Relaxed crystal structures

Ag2P3 (C2/m), relaxed in r2SCAN:
{"group": "C2/m", "cell": {"a": 5.984, "b": 14.839, "c": 4.681, "beta": 109.64}, "sites": [["Ag", "4e", 0.25, 0.25, 0], ["Ag", "4h", 0, 0.1007, 0.5], ["P", "4i", 0.32, 0, 0.0256], ["P", "8j", 0.1698, 0.3814, 0.6846]]}

ReP3 (Pnma), relaxed in r2SCAN:
{"group": "Pnma", "cell": {"a": 15.386, "b": 3.147, "c": 5.13}, "sites": [["Re", "4c", 0.1502, 0.25, 0.1505], ["P", "4c", 0.0129, 0.25, 0.3536], ["P", "4c", 0.2934, 0.25, 0.9789], ["P", "4c", 0.3821, 0.25, 0.323]]}

Cu4SnP10 (R3m), relaxed in r2SCAN:
{"group": "R3m", "cell": {"a": 7.276, "c": 17.762}, "sites": [["Cu", "3a", 0, 0, 0], ["Cu", "9b", 0.1632, 0.8368, 0.2067], ["Sn", "3a", 0, 0, 0.4279], ["P", "3a", 0, 0, 0.873], ["P", "9b", 0.1631, 0.8369, 0.832], ["P", "9b", 0.1647, 0.8353, 0.7092], ["P", "9b", 0.1713, 0.8287, 0.3326]]}

Ag4SnP10 (R3m), relaxed in r2SCAN:
{"group": "R3m", "cell": {"a": 7.491, "c": 18.729}, "sites": [["Ag", "3a", 0, 0, 0], ["Ag", "9b", 0.1973, 0.8027, 0.2037], ["Sn", "3a", 0, 0, 0.4141], ["P", "3a", 0, 0, 0.8692], ["P", "9b", 0.1588, 0.8412, 0.8326], ["P", "9b", 0.1587, 0.8413, 0.7162], ["P", "9b", 0.1789, 0.8211, 0.3377]]}

CuP2 (P21/c), relaxed in r2SCAN:
{"group": "P2_1/c", "cell": {"a": 5.769, "b": 4.793, "c": 7.506, "beta": 112.53}, "sites": [["Cu", "4e", 0.1459, 0.4602, 0.42], ["P", "4e", 0.2448, 0.7798, 0.6996], ["P", "4e", 0.4072, 0.1164, 0.5807]]}
